Relaxed crystal structures

YAgTe2 (P3m1), relaxed in HSE06:
{"group": "P3m1", "cell": {"a": 4.471, "c": 7.392}, "sites": [["Y", "1a", 0, 0, 0], ["Te", "1b", "1/3", "2/3", 0.2435], ["Te", "1c", "2/3", "1/3", 0.781], ["Ag", "1c", "2/3", "1/3", 0.4077]]}

CsYTe2 (R-3m), relaxed in HSE06:
{"group": "R-3m", "cell": {"a": 4.548, "c": 26.587}, "sites": [["Cs", "3a", 0, 0, 0], ["Y", "3b", 0, 0, 0.5], ["Te", "6c", 0, 0, 0.2298]]}

YAuTe2 (P3m1), relaxed in HSE06:
{"group": "P3m1", "cell": {"a": 4.514, "c": 7.006}, "sites": [["Y", "1a", 0, 0, 0], ["Te", "1b", "1/3", "2/3", 0.2528], ["Te", "1c", "2/3", "1/3", 0.7708], ["Au", "1c", "2/3", "1/3", 0.3783]]}

YAgTe2 (R3m), relaxed in HSE06:
{"group": "R3m", "cell": {"a": 4.427, "c": 22.834}, "sites": [["Y", "3a", 0, 0, 0], ["Ag", "3a", 0, 0, 0.1419], ["Te", "3a", 0, 0, 0.262], ["Te", "3a", 0, 0, 0.7486]]}

YCuTe2 (P3m1), relaxed in HSE06:
{"group": "P3m1", "cell": {"a": 4.353, "c": 6.95}, "sites": [["Y", "1a", 0, 0, 0], ["Te", "1b", "1/3", "2/3", 0.272], ["Te", "1c", "2/3", "1/3", 0.7584], ["Cu", "1c", "2/3", "1/3", 0.3815]]}

YAgSe2 (P3m1), relaxed in r2SCAN:
{"group": "P3m1", "cell": {"a": 4.196, "c": 6.926}, "sites": [["Y", "1a", 0, 0, 0], ["Se", "1b", "1/3", "2/3", 0.2379], ["Se", "1c", "2/3", "1/3", 0.7897], ["Ag", "1c", "2/3", "1/3", 0.4167]]}

Y3Ag2AuTe6 (P31m), relaxed in HSE06:
{"group": "P31m", "cell": {"a": 7.768, "c": 7.255}, "sites": [["Y", "3c", 0.3294, 0, 0], ["Te", "3c", 0.6664, 0, 0.247], ["Au", "1a", 0, 0, 0.3888], ["Ag", "2b", "1/3", "2/3", 0.404], ["Te", "1a", 0, 0, 0.7687], ["Te", "2b", "1/3", "2/3", 0.7825]]}

Y3Cu2AuTe6 (P31m), relaxed in r2SCAN:
{"group": "P31m", "cell": {"a": 7.622, "c": 6.937}, "sites": [["Y", "3c", 0.3264, 0, 0], ["Te", "3c", 0.6481, 0, 0.2747], ["Au", "1a", 0, 0, 0.3363], ["Cu", "2b", "1/3", "2/3", 0.3876], ["Te", "1a", 0, 0, 0.753], ["Te", "2b", "1/3", "2/3", 0.763]]}

Y3AgCuAuTe6 (P3), relaxed in r2SCAN:
{"group": "P3", "cell": {"a": 7.724, "c": 7.037}, "sites": [["Y", "3d", 0.3252, -0.0014, 0], ["Te", "3d", 0.6471, 0.9844, 0.265], ["Au", "1a", 0, 0, 0.3443], ["Cu", "1b", "1/3", "2/3", 0.3956], ["Ag", "1c", "2/3", "1/3", 0.3919], ["Te", "1a", 0, 0, 0.7566], ["Te", "1b", "1/3", "2/3", 0.7652], ["Te", "1c", "2/3", "1/3", 0.782]]}

Y3AgCuAuTe6 (P3), relaxed in HSE06:
{"group": "P3", "cell": {"a": 7.713, "c": 7.083}, "sites": [["Y", "3d", 0.327, -0.0011, 0], ["Te", "3d", 0.6507, 0.9861, 0.2596], ["Au", "1a", 0, 0, 0.3635], ["Cu", "1b", "1/3", "2/3", 0.3987], ["Ag", "1c", "2/3", "1/3", 0.3951], ["Te", "1a", 0, 0, 0.762], ["Te", "1b", "1/3", "2/3", 0.7673], ["Te", "1c", "2/3", "1/3", 0.7823]]}

Y3AgCuAuTe6 (P3m1), relaxed in HSE06:
{"group": "P3m1", "cell": {"a": 4.409, "c": 22.182}, "sites": [["Y", "1a", 0, 0, 0], ["Te", "1c", "2/3", "1/3", 0.0846], ["Ag", "1a", 0, 0, 0.1464], ["Te", "1a", 0, 0, 0.2702], ["Y", "1c", "2/3", "1/3", 0.3436], ["Te", "1b", "1/3", "2/3", 0.43], ["Au", "1c", "2/3", "1/3", 0.4818], ["Te", "1c", "2/3", "1/3", 0.6039], ["Y", "1b", "1/3", "2/3", 0.6772], ["Te", "1a", 0, 0, 0.7655], ["Cu", "1b", "1/3", "2/3", 0.8098], ["Te", "1b", "1/3", "2/3", 0.9261]]}

Y3AgCuAuTe6 (Cm), relaxed in HSE06:
{"group": "Cm", "cell": {"a": 16.041, "b": 13.003, "c": 7.751, "beta": 115.04}, "sites": [["Y", "2a", 0, 0, 0], ["Y", "4b", 0.0001, 0.3335, 0.0018], ["Y", "2a", 0.2576, 0, 0.3072], ["Y", "4b", 0.2608, 0.3311, 0.3099], ["Ag", "2a", 0.3311, 0, 0.74], ["Cu", "4b", 0.3371, 0.3297, 0.7284], ["Ag", "2a", 0.6016, 0, 0.334], ["Au", "4b", 0.6022, 0.3317, 0.3033], ["Te", "2a", 0.1396, 0, 0.5295], ["Te", "4b", 0.1553, 0.3277, 0.5519], ["Te", "2a", 0.4039, 0, 0.128], ["Te", "4b", 0.3963, 0.3329, 0.0969], ["Te", "2a", 0.6461, 0, 0.0124], ["Te", "4b", 0.6476, 0.3335, -0.0033], ["Te", "2a", 0.8895, 0, 0.5799], ["Te", "4b", 0.8951, 0.3306, 0.5787]]}

Y3AgCuAuTe6 (P1), relaxed in HSE06:
{"group": "P1", "cell": {"a": 7.644, "b": 7.644, "c": 7.8, "alpha": 99.32, "beta": 70.97, "gamma": 119.99}, "sites": [["Y", "1a", 0.997, 0, 0.01], ["Y", "1a", 0.3384, 0.6758, 0.0175], ["Y", "1a", 0.6707, 0.3315, 1.0172], ["Cu", "1a", 0.8625, 0.0013, 0.4244], ["Au", "1a", 0.1998, 0.6718, 0.4264], ["Ag", "1a", 0.527, 0.334, 0.4406], ["Te", "1a", 0.7438, 0.0032, 0.7813], ["Te", "1a", 0.0746, 0.6659, 0.7952], ["Te", "1a", 0.4077, 0.339, 0.8081], ["Te", "1a", 0.2362, 0.0022, 0.2765], ["Te", "1a", 0.9145, 0.3246, 0.2759], ["Te", "1a", 0.5925, 0.679, 0.2763]]}
